Relaxed structures from a DFT study of an adlayer of CH3 on Sc/Si-terminated ScSi(010) (axes c < a < b)

They can include metastable forms and reference structures, such as a clean host or a free molecule. Learned potentials proposed many of the starting structures, and made any amorphous part.

A slab (C16H48Sc32Si32), relaxed in rev-vdW-DF2 with the first 32 atoms held:
128
Lattice="10.8048 0 0 -0.896 10.7675 0 0 0 25" pbc="T T F"
Sc 0.619 0.673 6
Sc 6.022 0.673 6
Sc 3.096 3.365 6
Sc 8.499 3.365 6
Sc 0.171 6.057 6
Sc 5.574 6.057 6
Sc 2.648 8.749 6
Sc 8.051 8.749 6
Si 3.321 0.673 6.562
Si 8.723 0.673 6.562
Si 0.395 3.365 6.562
Si 5.798 3.365 6.562
Si 2.873 6.057 6.562
Si 8.275 6.057 6.562
Si -0.053 8.749 6.562
Si 5.35 8.749 6.562
Si 4.559 2.019 8.182
Si 9.961 2.019 8.182
Si 1.634 4.711 8.182
Si 7.036 4.711 8.182
Si 4.111 7.403 8.182
Si 9.514 7.403 8.182
Si 1.186 10.095 8.182
Si 6.588 10.095 8.182
Sc 1.858 2.019 8.744
Sc 7.26 2.019 8.744
Sc 4.335 4.711 8.744
Sc 9.738 4.711 8.744
Sc 1.41 7.403 8.744
Sc 6.812 7.403 8.744
Sc 3.887 10.095 8.744
Sc 9.289 10.095 8.744
Sc 4.559 2.03 10.911
Sc 9.962 2.03 10.911
Sc 1.659 4.744 10.951
Sc 7.061 4.744 10.951
Sc 4.114 7.404 11.011
Sc 9.516 7.404 11.011
Sc 1.176 10.074 10.969
Sc 6.578 10.074 10.969
Si 1.848 2 11.403
Si 7.251 2 11.403
Si 4.381 4.73 11.408
Si 9.783 4.73 11.408
Si 3.849 10.085 11.441
Si 9.252 10.085 11.441
Si 1.37 7.363 11.497
Si 6.772 7.363 11.497
Si 3.116 3.358 12.795
Si 8.519 3.358 12.795
Si 0.596 0.707 12.88
Si 5.998 0.707 12.88
Si 2.65 8.764 12.964
Si 8.053 8.764 12.964
Si 0.181 6.047 13.199
Si 5.583 6.047 13.199
Sc 0.344 3.357 13.682
Sc 5.746 3.357 13.682
Sc 2.911 5.901 13.767
Sc 8.314 5.901 13.767
Sc -0.115 8.781 13.788
Sc 5.287 8.781 13.788
Sc 3.276 0.707 13.88
Sc 8.678 0.707 13.88
C 3.331 3.379 14.691
C 8.733 3.38 14.691
C 0.664 1.036 14.764
C 6.066 1.036 14.764
C 3.037 9.14 14.81
C 8.439 9.14 14.81
C 0.837 6.805 14.881
C 6.24 6.805 14.881
H 0.592 2.08 15.231
H 5.995 2.081 15.231
H 2.857 2.505 15.191
H 8.259 2.505 15.191
H 4.344 3.411 15.192
H 9.747 3.411 15.192
H 2.83 4.217 15.231
H 8.232 4.217 15.23
H 5.258 0.511 15.301
H 10.661 0.511 15.301
H 1.559 0.64 15.304
H 6.961 0.64 15.303
H 1.858 6.58 15.319
H 7.26 6.58 15.319
H 0.7 7.835 15.327
H 6.102 7.835 15.327
H 4.076 9.124 15.32
H 9.479 9.124 15.32
H 2.649 10.07 15.328
H 8.051 10.07 15.328
H 2.524 8.376 15.4
H 7.927 8.376 15.4
H 0.199 6.229 15.557
H 5.601 6.229 15.557
C 3.447 6.07 16.135
C 8.85 6.07 16.135
C 0.671 3.703 16.168
C 6.073 3.703 16.168
H 0.96 4.751 16.303
H 6.362 4.751 16.302
C 3.398 0.919 16.445
C 8.8 0.92 16.445
H 4.286 5.404 16.376
H 9.688 5.404 16.376
H 3.749 7.084 16.435
H 9.151 7.084 16.435
C 0.14 9.242 16.396
C 5.543 9.242 16.396
H 1.487 3.111 16.614
H 6.889 3.112 16.614
H 4.151 1.693 16.66
H 9.554 1.692 16.66
H 1.202 9.327 16.669
H 6.604 9.327 16.669
H -0.187 3.54 16.843
H 5.215 3.54 16.843
H 2.654 5.779 16.848
H 8.056 5.779 16.848
H -0.355 10.143 16.793
H 5.048 10.143 16.793
H 2.461 1.256 16.921
H 7.864 1.258 16.92
H 3.703 0.031 17.024
H 9.104 0.031 17.024
H -0.261 8.392 16.973
H 5.141 8.392 16.973

A slab (C16H48Sc32Si32), relaxed in rev-vdW-DF2 with the first 32 atoms held:
128
Lattice="10.8048 0 0 -0.896 10.7675 0 0 0 25" pbc="T T F"
Sc 0.619 0.673 6
Sc 6.022 0.673 6
Sc 3.096 3.365 6
Sc 8.499 3.365 6
Sc 0.171 6.057 6
Sc 5.574 6.057 6
Sc 2.648 8.749 6
Sc 8.051 8.749 6
Si 3.321 0.673 6.562
Si 8.723 0.673 6.562
Si 0.395 3.365 6.562
Si 5.798 3.365 6.562
Si 2.873 6.057 6.562
Si 8.275 6.057 6.562
Si -0.053 8.749 6.562
Si 5.35 8.749 6.562
Si 4.559 2.019 8.182
Si 9.961 2.019 8.182
Si 1.634 4.711 8.182
Si 7.036 4.711 8.182
Si 4.111 7.403 8.182
Si 9.514 7.403 8.182
Si 1.186 10.095 8.182
Si 6.588 10.095 8.182
Sc 1.858 2.019 8.744
Sc 7.26 2.019 8.744
Sc 4.335 4.711 8.744
Sc 9.738 4.711 8.744
Sc 1.41 7.403 8.744
Sc 6.812 7.403 8.744
Sc 3.887 10.095 8.744
Sc 9.289 10.095 8.744
Sc 9.973 2.031 10.936
Sc 9.512 7.42 10.919
Sc 1.188 10.142 10.888
Sc 4.569 2.017 10.955
Sc 7.022 4.709 10.965
Sc 1.673 4.763 10.959
Sc 4.106 7.397 10.982
Sc 6.563 10.075 10.963
Si 9.76 4.733 11.404
Si 1.449 7.501 11.433
Si 3.849 10.065 11.44
Si 9.3 10.108 11.407
Si 7.283 2.011 11.453
Si 1.91 2.057 11.485
Si 4.369 4.687 11.476
Si 6.815 7.382 11.487
Si 0.192 6.107 12.802
Si 6.026 0.622 12.887
Si 0.609 0.687 12.87
Si 8.518 3.384 12.881
Si 8.046 8.796 12.854
Si 3.092 3.427 13.025
Si 5.528 6.063 12.994
Si 2.572 8.841 13.026
Sc 0.371 3.482 13.703
Sc 8.392 6.084 13.742
Sc -0.075 8.803 13.747
Sc 3.383 0.689 13.782
Sc 5.857 3.344 13.813
Sc 8.813 0.683 13.86
Sc 2.885 6.327 14.1
Sc 5.128 8.725 14.109
C 0.111 5.924 14.689
C 8.38 8.797 14.714
C 0.501 0.376 14.755
C 5.855 0.52 14.8
C 3.591 3.01 14.827
C 8.297 3.113 14.758
C 5.302 5.669 14.871
H 1.167 1.114 15.224
H 0.481 4.988 15.195
H 9.927 6.071 15.219
H 0.707 6.722 15.179
H 7.754 8.006 15.169
H 9.387 8.597 15.231
H 4.832 0.54 15.287
H 10.345 0.573 15.315
H 6.345 1.38 15.299
H 3.259 2.03 15.303
H 8.581 2.144 15.276
H 7.319 3.31 15.299
H 8.953 3.824 15.291
H 5.782 4.764 15.336
H 8.008 9.685 15.276
H -0.042 10.193 15.252
H 5.46 10.431 15.345
H 4.623 3.078 15.355
H 3.041 3.732 15.448
H 4.292 5.613 15.382
H 5.819 6.469 15.422
H 2.335 7.966 15.511
C 3.438 8.058 15.575
H 3.515 9.162 15.607
C 0.374 3.129 16.024
C 8.197 5.878 16.142
C 3.124 0.346 16.245
H 10.493 2.304 16.241
C 0.01 8.495 16.348
H 1.77 10.122 16.291
C 8.671 0.638 16.44
H 1.355 2.802 16.406
H 7.302 5.291 16.389
C 2.592 5.578 16.42
C 5.911 8.701 16.412
H 2.111 4.617 16.638
H 3.744 7.691 16.559
H 7.628 0.446 16.72
C 5.853 3.124 16.697
H 0.059 3.935 16.711
H 9.011 5.358 16.684
H 8.08 6.831 16.683
H -0.557 7.609 16.68
H 1.037 8.361 16.713
H 6.903 9.034 16.736
H 2.433 1.038 16.758
H 1.917 6.341 16.84
H 5.815 7.665 16.782
H 4.013 0.306 16.901
H -0.402 9.34 16.93
H 8.377 10.613 16.918
H 8.958 1.56 16.97
H 5.39 2.171 16.995
H 5.195 9.271 17.03
H 6.865 3.162 17.128
H 5.262 3.941 17.138
H 3.492 5.614 17.061

A slab (C17H51Sc32Si32), relaxed in rev-vdW-DF2 with the first 32 atoms held:
132
Lattice="10.8048 0 0 -0.896 10.7675 0 0 0 25" pbc="T T F"
Sc 0.619 0.673 6
Sc 6.022 0.673 6
Sc 3.096 3.365 6
Sc 8.499 3.365 6
Sc 0.171 6.057 6
Sc 5.574 6.057 6
Sc 2.648 8.749 6
Sc 8.051 8.749 6
Si 3.321 0.673 6.562
Si 8.723 0.673 6.562
Si 0.395 3.365 6.562
Si 5.798 3.365 6.562
Si 2.873 6.057 6.562
Si 8.275 6.057 6.562
Si -0.053 8.749 6.562
Si 5.35 8.749 6.562
Si 4.559 2.019 8.182
Si 9.961 2.019 8.182
Si 1.634 4.711 8.182
Si 7.036 4.711 8.182
Si 4.111 7.403 8.182
Si 9.514 7.403 8.182
Si 1.186 10.095 8.182
Si 6.588 10.095 8.182
Sc 1.858 2.019 8.744
Sc 7.26 2.019 8.744
Sc 4.335 4.711 8.744
Sc 9.738 4.711 8.744
Sc 1.41 7.403 8.744
Sc 6.812 7.403 8.744
Sc 3.887 10.095 8.744
Sc 9.289 10.095 8.744
Sc 4.559 2.035 10.92
Sc 9.995 2.007 10.908
Sc 1.642 4.726 10.951
Sc 7.064 4.739 10.964
Sc 4.123 7.405 10.959
Sc 9.484 7.406 11.035
Sc 6.593 10.044 10.95
Sc 1.135 10.078 10.952
Si 1.86 2.042 11.442
Si 7.286 2.021 11.35
Si 9.771 4.742 11.431
Si 3.821 10.087 11.384
Si 4.351 4.746 11.45
Si 1.346 7.367 11.488
Si 6.813 7.45 11.544
Si 9.255 10.095 11.485
Si 6.029 0.658 12.703
Si 8.552 3.3 12.816
Si 0.641 0.686 12.914
Si 3.155 3.33 12.919
Si 2.637 8.755 12.932
Si 5.602 6.038 13.039
Si 0.184 5.984 13.207
Si 8.027 8.768 13.225
Sc 2.878 5.95 13.544
Sc 8.613 0.728 13.796
Sc 0.419 3.33 13.813
Sc -0.019 8.732 13.812
Sc 3.463 0.718 13.867
Sc 5.953 3.172 13.852
Sc 8.367 5.994 13.886
Sc 5.267 8.952 13.971
C 6.007 0.702 14.499
C 2.769 3.892 14.618
C 8.536 3.055 14.709
C 0.455 0.955 14.803
C 2.439 9.152 14.822
C 4.979 6.244 14.899
C 1.04 6.582 15.017
C 7.391 8.107 14.958
H 1.792 4.125 15.111
H 6.671 0.143 15.187
H 10.29 0.573 15.208
H 5.351 1.307 15.164
H 7.688 3.542 15.245
H 9.399 3.606 15.162
H 4.131 5.582 15.218
H 1.396 9.245 15.25
H 0.524 1.97 15.305
H 8.595 2.055 15.279
H 7.387 7.051 15.321
H 4.766 7.265 15.298
H 2.905 10.062 15.287
H 1.184 0.384 15.394
H 3.381 3.475 15.417
H 2.093 6.61 15.399
H 0.594 7.492 15.475
H 2.882 8.38 15.461
H 6.455 8.469 15.498
H 0.572 5.78 15.597
H 5.77 5.864 15.559
H 8.148 8.574 15.6
C 5.797 3.456 16.15
C 3.271 1.052 16.211
C 8.469 5.7 16.216
C -0.468 8.987 16.178
C 8.525 0.495 16.293
H 9.588 9.771 16.338
H 2.654 1.948 16.363
C 0.297 3.555 16.382
H 9.379 6.309 16.378
H 4.773 3.545 16.548
C 4.919 9.041 16.468
H 7.532 10.195 16.53
H 6.341 4.327 16.552
H 8.681 4.712 16.643
H 9.9 8.068 16.602
H 7.635 0.989 16.719
H 6.239 2.588 16.671
H 4.373 9.978 16.653
H 2.758 0.242 16.762
H 4.205 1.227 16.769
H 10.329 2.9 16.82
H 0.072 4.562 16.763
H 9.374 0.865 16.893
H 1.247 3.25 16.851
H 7.721 6.15 16.895
H 4.3 8.232 16.896
H 0.359 9.239 16.872
H 5.812 9.088 17.115
H 2.844 5.1 17.438
H 2.487 6.721 18.127
C 3.079 5.804 18.247
H 4.149 6.046 18.229
H 6.416 0.553 18.977
H 5.897 2.247 19.239
H 2.828 5.336 19.206
H 4.694 0.924 19.299
C 5.729 1.204 19.531
H 5.908 1.09 20.607

A slab (C17H51Sc32Si32), relaxed in rev-vdW-DF2 with the first 32 atoms held:
132
Lattice="10.8048 0 0 -0.896 10.7675 0 0 0 25" pbc="T T F"
Sc 0.619 0.673 6
Sc 6.022 0.673 6
Sc 3.096 3.365 6
Sc 8.499 3.365 6
Sc 0.171 6.057 6
Sc 5.574 6.057 6
Sc 2.648 8.749 6
Sc 8.051 8.749 6
Si 3.321 0.673 6.562
Si 8.723 0.673 6.562
Si 0.395 3.365 6.562
Si 5.798 3.365 6.562
Si 2.873 6.057 6.562
Si 8.275 6.057 6.562
Si -0.053 8.749 6.562
Si 5.35 8.749 6.562
Si 4.559 2.019 8.182
Si 9.961 2.019 8.182
Si 1.634 4.711 8.182
Si 7.036 4.711 8.182
Si 4.111 7.403 8.182
Si 9.514 7.403 8.182
Si 1.186 10.095 8.182
Si 6.588 10.095 8.182
Sc 1.858 2.019 8.744
Sc 7.26 2.019 8.744
Sc 4.335 4.711 8.744
Sc 9.738 4.711 8.744
Sc 1.41 7.403 8.744
Sc 6.812 7.403 8.744
Sc 3.887 10.095 8.744
Sc 9.289 10.095 8.744
Sc 9.932 2.029 10.938
Sc 1.621 4.747 10.949
Sc 4.109 7.419 10.945
Sc 1.208 10.107 10.917
Sc 4.581 2.033 10.958
Sc 7.051 4.707 10.958
Sc 9.498 7.373 10.965
Sc 6.593 10.139 10.985
Si 7.248 2.027 11.443
Si 1.839 2.07 11.431
Si 9.734 4.692 11.436
Si 4.346 4.751 11.447
Si 3.903 10.134 11.399
Si 1.34 7.39 11.488
Si 6.803 7.422 11.508
Si 9.314 10.066 11.474
Si 2.667 8.765 12.823
Si 0.654 0.673 12.903
Si 3.168 3.32 12.931
Si 8.075 8.761 12.948
Si 8.492 3.404 12.996
Si 5.602 5.988 13.064
Si 6.002 0.837 13.178
Si 0.175 6.008 13.155
Sc 2.876 5.966 13.557
Sc 3.341 0.602 13.717
Sc 8.631 0.774 13.781
Sc 0.338 3.316 13.787
Sc 8.362 5.963 13.771
Sc 5.204 8.872 13.784
Sc 0.162 8.782 14.053
H 6.251 2.982 14.216
C 6.761 2.039 14.489
C 2.593 3.757 14.601
C 2.49 9.118 14.618
C 0.921 0.66 14.815
C 8.291 8.547 14.849
H 1.816 4.479 14.898
C 5.108 5.603 14.935
C 1.002 6.544 15.031
H 5.274 4.541 15.166
H 7.725 7.668 15.207
H 2.616 10.072 15.214
H 1.92 0.936 15.251
H 0.218 1.351 15.314
H 4.102 5.857 15.355
H 2.056 6.526 15.431
H 2.801 8.375 15.361
H 9.298 8.479 15.352
H 7.798 9.338 15.424
H -0.205 10.468 15.358
H 6.418 1.738 15.498
H 3.105 3.404 15.498
H 0.492 5.757 15.602
H 5.769 6.216 15.557
H 0.63 7.463 15.553
Sc 8.37 3.172 15.784
H 4.413 2.105 15.854
H 7.905 0.077 16.029
C 3.936 1.119 15.966
H 9.275 6.308 15.998
C 5.321 8.681 16.036
C 8.745 0.802 16.127
C 8.419 5.604 16.078
H 0.897 2.958 16.338
C -0.12 3.383 16.301
H 4.701 0.452 16.394
H 4.49 8.075 16.444
H 5.137 9.703 16.424
H 9.62 0.241 16.487
H 7.573 6.194 16.473
H 6.225 8.323 16.557
C 0.027 8.95 16.609
H 3.155 1.221 16.742
H -0.017 4.39 16.739
H 1.057 9.19 16.919
H 8.401 1.361 17.028
H 8.694 5.013 16.973
H -0.627 9.726 17.046
H 10.179 2.789 17.101
H -0.265 8.016 17.126
H 6.315 4.113 17.433
C 7.049 3.304 17.616
H 2.865 4.863 17.593
H 6.47 2.393 17.846
H 2.348 6.547 17.968
H 4.078 6.089 18.093
C 3.046 5.741 18.228
H 7.595 3.582 18.536
H 8.32 8.267 18.459
H 3.974 9.146 18.697
H 7.015 7.168 19.006
H 6.791 8.942 19.103
H 2.271 9.509 19.122
H 4.408 0.03 19.207
C 7.517 8.126 19.192
H 2.895 5.46 19.277
C 3.32 9.728 19.358
H 7.946 8.122 20.201
H 3.522 9.462 20.402
